Relaxed structures from a DFT study of Ga on Al's site at the threading edge (a-type) dislocation in AlN (P63mc)

They can include metastable forms and reference structures, such as a clean host or a free molecule. Learned potentials proposed many of the starting structures, and made any amorphous part.

The defect in the dipole's cell (Al339GaN340, charge +1), relaxed in r2SCAN:
680
Lattice="26.4386 0 -0.0002 1.6211 26.9622 -0.0001 0 0 9.9566" pbc="T T T"
Al 23.45 19.029 -0.001
Al 20.367 21.9 0.016
N 8.982 9.062 1.827
N 22.191 16.229 1.844
N 18.916 0.211 1.899
N 22.186 0.18 1.898
N 15.622 0.345 1.9
N 25.478 0.261 1.898
N 2.367 0.421 1.897
N 12.299 0.539 1.9
N 5.696 0.586 1.899
N 8.997 0.648 1.901
N 20.567 2.834 1.894
N 23.808 2.845 1.894
N 0.64 2.939 1.896
N 17.321 2.907 1.896
N 3.958 3.102 1.898
N 14.031 3.062 1.899
N 7.323 3.3 1.902
N 10.679 3.279 1.903
N 19.004 5.523 1.892
N 22.189 5.488 1.89
N 25.382 5.531 1.891
N 15.799 5.637 1.898
N 2.169 5.654 1.897
N 12.523 5.843 1.907
N 5.466 5.868 1.907
N 8.981 6.253 1.932
N 20.657 8.189 1.881
N 23.727 8.19 1.881
N 17.609 8.285 1.883
N 26.783 8.287 1.882
N 3.342 8.475 1.879
N 14.618 8.465 1.881
N 11.745 8.738 1.858
N 6.213 8.761 1.856
N 22.192 10.882 1.873
N 25.178 10.949 1.874
N 19.208 10.954 1.874
N 1.684 11.139 1.877
N 16.268 11.142 1.878
N 4.588 11.385 1.872
N 13.366 11.377 1.873
N 7.485 11.629 1.86
N 10.476 11.623 1.86
N 20.717 13.606 1.865
N 23.665 13.598 1.864
N 17.809 13.818 1.875
N 26.579 13.804 1.873
N 3.051 14.042 1.875
N 14.899 14.046 1.876
N 5.982 14.248 1.871
N 11.974 14.248 1.871
N 8.979 14.318 1.87
N 25.047 16.445 1.866
N 19.337 16.474 1.868
N 1.508 16.701 1.877
N 16.439 16.72 1.878
N 4.457 16.892 1.877
N 13.493 16.9 1.877
N 7.463 16.991 1.876
N 10.491 16.993 1.876
N 20.917 19.138 1.854
N 23.473 19.116 1.853
N 26.295 19.32 1.856
N 18.089 19.377 1.875
N 2.831 19.52 1.882
N 15.111 19.543 1.881
N 5.888 19.634 1.882
N 12.061 19.647 1.882
N 8.976 19.678 1.882
N 23.864 21.847 1.891
N 20.397 21.856 1.908
N 17.034 22.089 1.899
N 27.348 22.063 1.883
N 4.154 22.209 1.893
N 13.784 22.246 1.893
N 7.375 22.304 1.89
N 10.576 22.319 1.89
N 22.161 24.48 1.904
N 25.489 24.535 1.903
N 18.843 24.59 1.903
N 2.398 24.719 1.897
N 15.516 24.791 1.899
N 5.704 24.873 1.895
N 12.234 24.928 1.896
N 8.976 24.955 1.895
Al 22.179 20.679 2.375
Al 18.932 2.018 2.474
Al 22.188 1.988 2.474
Al 25.458 2.063 2.474
Al 2.327 2.215 2.476
Al 15.652 2.15 2.475
Al 12.327 2.346 2.477
Al 5.666 2.389 2.476
Al 8.997 2.462 2.477
Al 20.589 4.632 2.476
Al 23.792 4.642 2.476
Al 0.579 4.733 2.477
Al 17.38 4.705 2.477
Al 3.852 4.889 2.481
Al 14.13 4.855 2.481
Al 7.216 5.09 2.499
Al 10.793 5.065 2.505
Al 19.103 7.319 2.479
Al 22.191 7.282 2.478
Al 25.285 7.326 2.479
Al 1.912 7.445 2.481
Al 16.047 7.431 2.481
Al 4.906 7.632 2.482
Al 13.058 7.613 2.482
Al 7.723 7.926 2.486
Al 10.227 7.908 2.484
Al 20.681 9.978 2.477
Al 23.703 9.978 2.477
Al 17.683 10.08 2.478
Al 26.706 10.081 2.478
Al 3.218 10.275 2.477
Al 14.738 10.268 2.478
Al 6.117 10.539 2.475
Al 11.839 10.523 2.475
Al 8.979 10.766 2.477
Al 19.209 12.735 2.476
Al 22.19 12.656 2.474
Al 25.175 12.729 2.475
Al 1.666 12.936 2.475
Al 16.285 12.942 2.475
Al 4.578 13.175 2.475
Al 13.376 13.171 2.475
Al 7.496 13.383 2.478
Al 10.46 13.379 2.478
Al 20.703 15.365 2.474
Al 23.674 15.354 2.474
Al 17.814 15.61 2.474
Al 26.572 15.591 2.474
Al 3.04 15.835 2.475
Al 14.91 15.842 2.476
Al 5.985 16.024 2.477
Al 11.968 16.025 2.477
Al 8.978 16.091 2.477
Al 22.189 17.951 2.462
Al 24.956 18.22 2.467
Al 19.425 18.254 2.469
Al 1.405 18.491 2.478
Al 16.541 18.515 2.476
Al 4.393 18.677 2.475
Al 13.555 18.687 2.475
Al 7.443 18.773 2.475
Al 10.51 18.776 2.475
Al 18.625 21.121 2.454
Ga 25.696 21.097 2.457
Al 2.58 21.294 2.47
Al 15.353 21.32 2.469
Al 5.792 21.417 2.471
Al 12.156 21.431 2.472
Al 8.978 21.464 2.472
Al 23.831 23.647 2.467
Al 20.484 23.663 2.465
Al 27.212 23.838 2.471
Al 17.131 23.882 2.471
Al 4.087 23.996 2.472
Al 13.842 24.038 2.473
Al 7.357 24.094 2.473
Al 10.597 24.11 2.473
Al 22.165 26.3 2.472
Al 25.466 26.349 2.471
Al 18.868 26.403 2.472
Al 2.357 26.511 2.473
Al 15.546 26.593 2.473
Al 5.681 26.668 2.473
Al 12.248 26.73 2.474
Al 8.976 26.755 2.474
N 7.7 7.842 4.343
N 10.253 7.828 4.344
N 8.979 10.733 4.334
N 20.692 15.341 4.349
N 23.684 15.332 4.348
N 22.188 17.901 4.315
N 19.425 18.229 4.348
N 24.959 18.198 4.343
N 18.93 2.037 4.386
N 22.189 2.007 4.384
N 25.461 2.088 4.384
N 2.331 2.245 4.386
N 15.647 2.175 4.388
N 5.673 2.421 4.392
N 12.318 2.377 4.392
N 8.997 2.49 4.393
N 20.59 4.644 4.379
N 17.381 4.718 4.382
N 23.792 4.657 4.379
N 0.577 4.752 4.381
N 3.851 4.914 4.387
N 14.129 4.877 4.389
N 7.237 5.129 4.397
N 10.761 5.11 4.397
N 19.106 7.317 4.371
N 22.192 7.284 4.371
N 25.282 7.326 4.37
N 1.903 7.438 4.369
N 16.056 7.421 4.37
N 4.885 7.608 4.363
N 13.079 7.588 4.364
N 20.678 9.969 4.365
N 23.706 9.97 4.365
N 17.676 10.064 4.366
N 26.713 10.066 4.365
N 14.73 10.245 4.367
N 3.226 10.253 4.366
N 6.123 10.509 4.356
N 11.833 10.492 4.358
N 22.189 12.643 4.358
N 19.195 12.716 4.36
N 25.188 12.711 4.359
N 1.681 12.915 4.365
N 16.27 12.919 4.365
N 13.361 13.147 4.364
N 4.592 13.153 4.363
N 7.504 13.362 4.354
N 10.452 13.357 4.354
N 17.804 15.588 4.362
N 26.582 15.572 4.36
N 3.048 15.818 4.366
N 14.901 15.822 4.367
N 5.992 16.011 4.364
N 11.96 16.01 4.364
N 8.977 16.079 4.362
N 1.389 18.484 4.371
N 16.55 18.5 4.37
N 4.387 18.672 4.372
N 13.559 18.679 4.372
N 7.442 18.771 4.371
N 10.511 18.773 4.371
N 22.183 20.712 4.423
N 18.639 21.123 4.396
N 2.557 21.305 4.389
N 15.366 21.328 4.387
N 5.785 21.429 4.381
N 12.161 21.44 4.381
N 8.978 21.474 4.379
N 20.483 23.686 4.392
N 23.837 23.66 4.393
N 17.131 23.904 4.389
N 27.206 23.856 4.387
N 4.086 24.021 4.385
N 7.357 24.116 4.383
N 10.598 24.129 4.383
N 13.842 24.058 4.385
N 22.166 26.316 4.39
N 18.864 26.426 4.389
N 25.468 26.374 4.387
N 2.359 26.54 4.386
N 15.541 26.62 4.389
N 5.685 26.698 4.387
N 8.978 26.781 4.387
N 12.246 26.755 4.388
N 25.689 21.093 4.455
Al 12.538 5.845 4.943
Al 5.448 5.871 4.942
Al 8.979 6.286 4.866
Al 18.914 0.235 4.963
Al 22.188 0.207 4.963
Al 25.483 0.293 4.962
Al 15.616 0.373 4.962
Al 2.37 0.452 4.963
Al 5.697 0.61 4.961
Al 12.294 0.563 4.961
Al 8.995 0.667 4.961
Al 17.322 2.927 4.962
Al 20.568 2.853 4.962
Al 23.809 2.867 4.962
Al 0.64 2.965 4.961
Al 3.956 3.127 4.96
Al 14.031 3.084 4.96
Al 7.322 3.322 4.955
Al 10.676 3.303 4.955
Al 19.01 5.532 4.961
Al 22.189 5.498 4.961
Al 25.377 5.543 4.96
Al 15.811 5.644 4.958
Al 2.156 5.664 4.957
Al 20.658 8.187 4.964
Al 23.726 8.188 4.963
Al 17.613 8.277 4.964
Al 26.779 8.281 4.964
Al 3.333 8.462 4.965
Al 14.627 8.45 4.965
Al 6.214 8.735 4.959
Al 11.745 8.713 4.959
Al 8.981 9.013 4.953
Al 19.202 10.939 4.966
Al 22.191 10.871 4.965
Al 25.184 10.935 4.965
Al 1.693 11.121 4.964
Al 16.26 11.123 4.965
Al 4.598 11.365 4.964
Al 13.356 11.356 4.964
Al 7.494 11.605 4.964
Al 10.466 11.6 4.964
Al 20.709 13.584 4.966
Al 23.673 13.577 4.966
Al 17.794 13.794 4.964
Al 26.593 13.782 4.964
Al 3.066 14.021 4.964
Al 14.884 14.024 4.965
Al 5.994 14.231 4.965
Al 11.96 14.229 4.965
Al 8.979 14.305 4.964
Al 22.191 16.197 4.964
Al 19.331 16.443 4.964
Al 25.053 16.419 4.962
Al 1.513 16.682 4.967
Al 16.431 16.697 4.967
Al 4.463 16.878 4.968
Al 13.485 16.884 4.968
Al 7.466 16.983 4.967
Al 10.488 16.985 4.967
Al 23.45 19.035 4.972
Al 20.944 19.057 4.973
Al 26.263 19.321 4.982
Al 18.11 19.352 4.971
Al 2.818 19.514 4.972
Al 15.12 19.533 4.97
Al 5.883 19.635 4.969
Al 12.064 19.645 4.968
Al 8.976 19.68 4.967
Al 20.367 21.9 4.994
Al 23.935 21.873 5.005
Al 17.033 22.11 4.97
Al 27.316 22.073 4.981
Al 4.149 22.228 4.967
Al 7.374 22.319 4.965
Al 10.577 22.331 4.965
Al 13.785 22.26 4.966
Al 22.163 24.502 4.966
Al 18.835 24.619 4.966
Al 25.497 24.57 4.965
Al 2.399 24.747 4.964
Al 15.511 24.815 4.964
Al 5.706 24.898 4.964
Al 12.232 24.947 4.963
Al 8.977 24.975 4.963
N 11.745 8.738 6.837
N 6.213 8.761 6.835
N 8.982 9.062 6.806
N 7.485 11.629 6.838
N 10.476 11.623 6.839
N 20.718 13.606 6.843
N 23.666 13.598 6.842
N 5.981 14.248 6.849
N 11.974 14.248 6.85
N 8.979 14.318 6.848
N 22.191 16.229 6.822
N 25.048 16.448 6.843
N 19.337 16.473 6.847
N 20.917 19.136 6.833
N 23.472 19.119 6.829
N 18.917 0.21 6.877
N 22.186 0.181 6.876
N 15.622 0.345 6.878
N 25.479 0.262 6.876
N 2.367 0.42 6.875
N 12.299 0.539 6.879
N 5.695 0.586 6.877
N 8.997 0.648 6.879
N 20.567 2.834 6.872
N 23.808 2.845 6.872
N 0.64 2.939 6.874
N 17.321 2.907 6.875
N 3.958 3.102 6.877
N 14.032 3.062 6.878
N 7.323 3.3 6.881
N 10.678 3.279 6.881
N 19.004 5.523 6.87
N 22.189 5.488 6.868
N 25.382 5.531 6.87
N 15.799 5.637 6.876
N 2.169 5.654 6.876
N 12.523 5.843 6.885
N 5.466 5.868 6.885
N 8.981 6.253 6.91
N 20.657 8.189 6.86
N 23.727 8.19 6.86
N 17.609 8.285 6.861
N 26.783 8.287 6.86
N 3.342 8.475 6.858
N 14.618 8.465 6.859
N 22.192 10.882 6.851
N 25.178 10.949 6.852
N 19.208 10.954 6.853
N 1.684 11.14 6.855
N 16.268 11.142 6.856
N 4.588 11.386 6.85
N 13.366 11.377 6.851
N 17.809 13.818 6.853
N 26.579 13.804 6.851
N 3.05 14.043 6.854
N 14.899 14.046 6.855
N 1.506 16.703 6.855
N 16.439 16.72 6.856
N 4.456 16.893 6.855
N 13.493 16.9 6.855
N 7.463 16.991 6.854
N 10.49 16.993 6.854
N 26.286 19.348 6.86
N 18.089 19.376 6.853
N 2.828 19.521 6.858
N 15.111 19.543 6.859
N 5.886 19.634 6.86
N 12.061 19.647 6.86
N 8.976 19.678 6.86
N 23.917 21.836 6.898
N 20.4 21.855 6.886
N 27.317 22.047 6.884
N 17.035 22.089 6.877
N 4.151 22.209 6.87
N 13.784 22.246 6.871
N 7.374 22.304 6.869
N 10.576 22.318 6.869
N 22.165 24.476 6.882
N 25.491 24.539 6.88
N 18.844 24.589 6.882
N 2.396 24.716 6.874
N 15.516 24.79 6.877
N 5.704 24.872 6.873
N 12.234 24.928 6.875
N 8.976 24.955 6.874
Al 22.189 17.95 7.441
Al 24.954 18.222 7.447
Al 19.424 18.253 7.448
Al 22.182 20.677 7.356
Al 18.625 21.121 7.432
Al 25.715 21.088 7.429
Al 2.574 21.294 7.447
Al 15.353 21.32 7.447
Al 5.79 21.417 7.45
Al 23.838 23.645 7.446
Al 20.486 23.662 7.444
Al 27.209 23.836 7.45
Al 17.131 23.881 7.449
Al 22.167 26.298 7.45
Al 18.932 2.018 7.452
Al 22.188 1.988 7.452
Al 25.458 2.063 7.453
Al 2.327 2.214 7.454
Al 15.652 2.15 7.454
Al 12.327 2.346 7.455
Al 5.666 2.389 7.455
Al 8.997 2.462 7.455
Al 20.589 4.632 7.454
Al 23.792 4.642 7.454
Al 0.579 4.733 7.456
Al 17.38 4.704 7.455
Al 3.852 4.889 7.459
Al 14.13 4.855 7.459
Al 7.216 5.09 7.478
Al 10.793 5.065 7.483
Al 19.103 7.319 7.457
Al 22.191 7.282 7.456
Al 25.285 7.326 7.457
Al 1.912 7.445 7.459
Al 16.047 7.431 7.46
Al 4.906 7.632 7.46
Al 13.058 7.613 7.461
Al 7.723 7.926 7.464
Al 10.227 7.908 7.463
Al 20.681 9.978 7.455
Al 23.703 9.978 7.455
Al 17.683 10.08 7.457
Al 26.706 10.081 7.456
Al 3.218 10.275 7.456
Al 14.738 10.268 7.456
Al 6.117 10.539 7.454
Al 11.839 10.523 7.453
Al 8.979 10.766 7.455
Al 19.209 12.735 7.454
Al 22.19 12.656 7.453
Al 25.175 12.729 7.454
Al 1.666 12.936 7.453
Al 16.285 12.941 7.454
Al 4.577 13.176 7.453
Al 13.376 13.171 7.453
Al 7.496 13.383 7.456
Al 10.46 13.38 7.456
Al 20.703 15.364 7.452
Al 23.674 15.355 7.452
Al 17.814 15.609 7.453
Al 26.572 15.592 7.452
Al 3.039 15.836 7.454
Al 14.91 15.842 7.454
Al 5.985 16.025 7.455
Al 11.967 16.025 7.455
Al 8.977 16.091 7.455
Al 1.4 18.494 7.455
Al 16.541 18.515 7.454
Al 4.39 18.678 7.454
Al 13.555 18.687 7.454
Al 7.442 18.773 7.453
Al 10.51 18.776 7.453
Al 12.156 21.431 7.45
Al 8.977 21.464 7.451
Al 4.086 23.996 7.45
Al 13.842 24.038 7.451
Al 7.356 24.094 7.451
Al 10.597 24.11 7.451
Al 18.868 26.402 7.45
Al 25.467 26.351 7.45
Al 2.356 26.509 7.451
Al 15.546 26.593 7.452
Al 5.681 26.668 7.451
Al 12.248 26.73 7.452
Al 8.976 26.755 7.452
N 19.106 7.317 9.349
N 22.192 7.284 9.349
N 25.282 7.326 9.349
N 1.903 7.438 9.347
N 16.056 7.421 9.348
N 4.885 7.608 9.341
N 13.079 7.588 9.343
N 7.7 7.842 9.321
N 10.253 7.828 9.322
N 20.678 9.969 9.343
N 23.706 9.97 9.343
N 17.676 10.064 9.344
N 26.713 10.066 9.343
N 14.73 10.245 9.345
N 3.226 10.253 9.344
N 6.123 10.509 9.334
N 11.833 10.492 9.336
N 8.979 10.733 9.312
N 22.189 12.643 9.336
N 19.195 12.716 9.338
N 25.188 12.711 9.338
N 1.681 12.915 9.343
N 16.27 12.919 9.344
N 13.361 13.147 9.342
N 4.592 13.153 9.341
N 7.504 13.362 9.332
N 10.452 13.357 9.332
N 20.692 15.34 9.327
N 23.683 15.331 9.326
N 17.804 15.588 9.34
N 26.582 15.571 9.339
N 3.048 15.817 9.344
N 14.901 15.822 9.345
N 5.992 16.011 9.342
N 11.96 16.01 9.342
N 8.977 16.079 9.341
N 22.187 17.9 9.294
N 19.424 18.229 9.326
N 24.956 18.193 9.32
N 1.392 18.481 9.345
N 16.549 18.5 9.348
N 7.442 18.771 9.349
N 10.511 18.773 9.349
N 18.93 2.037 9.364
N 22.189 2.007 9.363
N 25.461 2.088 9.362
N 2.331 2.245 9.364
N 15.647 2.175 9.366
N 5.673 2.421 9.37
N 12.318 2.377 9.371
N 8.997 2.49 9.371
N 20.59 4.645 9.358
N 17.381 4.719 9.36
N 23.792 4.657 9.357
N 0.577 4.752 9.36
N 3.851 4.914 9.366
N 14.129 4.877 9.367
N 7.237 5.129 9.375
N 10.761 5.11 9.375
N 4.387 18.672 9.35
N 13.559 18.679 9.35
N 22.177 20.71 9.395
N 18.639 21.123 9.374
N 25.695 21.092 9.372
N 2.561 21.304 9.363
N 15.366 21.328 9.365
N 5.786 21.429 9.359
N 12.161 21.44 9.359
N 8.978 21.474 9.357
N 20.483 23.686 9.37
N 23.838 23.666 9.369
N 17.131 23.904 9.367
N 27.206 23.862 9.364
N 4.086 24.021 9.363
N 7.357 24.116 9.362
N 10.598 24.129 9.362
N 13.842 24.058 9.364
N 22.166 26.317 9.368
N 18.864 26.426 9.368
N 25.468 26.375 9.367
N 2.359 26.541 9.364
N 15.541 26.62 9.367
N 5.685 26.698 9.365
N 8.978 26.781 9.365
N 12.246 26.755 9.366
Al 8.979 6.286 9.844
Al 18.914 0.235 9.941
Al 22.188 0.207 9.941
Al 25.483 0.293 9.94
Al 15.616 0.373 9.941
Al 2.37 0.452 9.941
Al 5.697 0.61 9.94
Al 12.294 0.563 9.94
Al 8.995 0.667 9.939
Al 17.321 2.927 9.94
Al 20.568 2.853 9.94
Al 23.809 2.867 9.94
Al 0.64 2.965 9.939
Al 3.956 3.127 9.938
Al 14.031 3.084 9.938
Al 7.322 3.322 9.933
Al 10.676 3.303 9.933
Al 19.01 5.532 9.939
Al 22.189 5.498 9.939
Al 25.377 5.543 9.938
Al 15.811 5.644 9.936
Al 2.156 5.664 9.935
Al 12.538 5.845 9.921
Al 5.448 5.871 9.92
Al 20.658 8.187 9.942
Al 23.726 8.188 9.941
Al 17.613 8.277 9.943
Al 26.779 8.281 9.942
Al 3.333 8.462 9.943
Al 14.627 8.45 9.943
Al 6.214 8.735 9.937
Al 11.745 8.713 9.937
Al 8.981 9.013 9.931
Al 19.201 10.938 9.944
Al 22.191 10.871 9.944
Al 25.185 10.935 9.943
Al 1.693 11.121 9.943
Al 16.26 11.123 9.943
Al 4.598 11.365 9.942
Al 13.356 11.356 9.942
Al 7.494 11.605 9.942
Al 10.466 11.6 9.942
Al 20.709 13.584 9.945
Al 23.673 13.577 9.944
Al 17.794 13.794 9.942
Al 26.593 13.782 9.942
Al 3.066 14.021 9.943
Al 14.884 14.024 9.943
Al 5.994 14.231 9.943
Al 11.96 14.229 9.944
Al 8.979 14.305 9.943
Al 22.19 16.196 9.943
Al 19.331 16.443 9.942
Al 25.053 16.418 9.942
Al 1.514 16.682 9.945
Al 16.431 16.697 9.945
Al 4.463 16.878 9.946
Al 13.485 16.884 9.946
Al 7.466 16.983 9.945
Al 10.488 16.985 9.945
Al 20.944 19.059 9.95
Al 26.263 19.325 9.939
Al 2.818 19.514 9.95
Al 15.12 19.533 9.949
Al 5.884 19.635 9.947
Al 12.064 19.645 9.946
Al 8.976 19.68 9.945
Al 17.033 22.11 9.948
Al 27.315 22.072 9.939
Al 4.149 22.227 9.945
Al 7.374 22.319 9.943
Al 10.577 22.331 9.943
Al 13.785 22.26 9.945
Al 22.164 24.503 9.945
Al 18.835 24.62 9.944
Al 25.497 24.571 9.944
Al 2.399 24.747 9.944
Al 15.511 24.815 9.943
Al 5.706 24.898 9.942
Al 12.232 24.947 9.942
Al 8.977 24.975 9.942
Al 18.109 19.352 9.95
Al 23.935 21.87 9.951
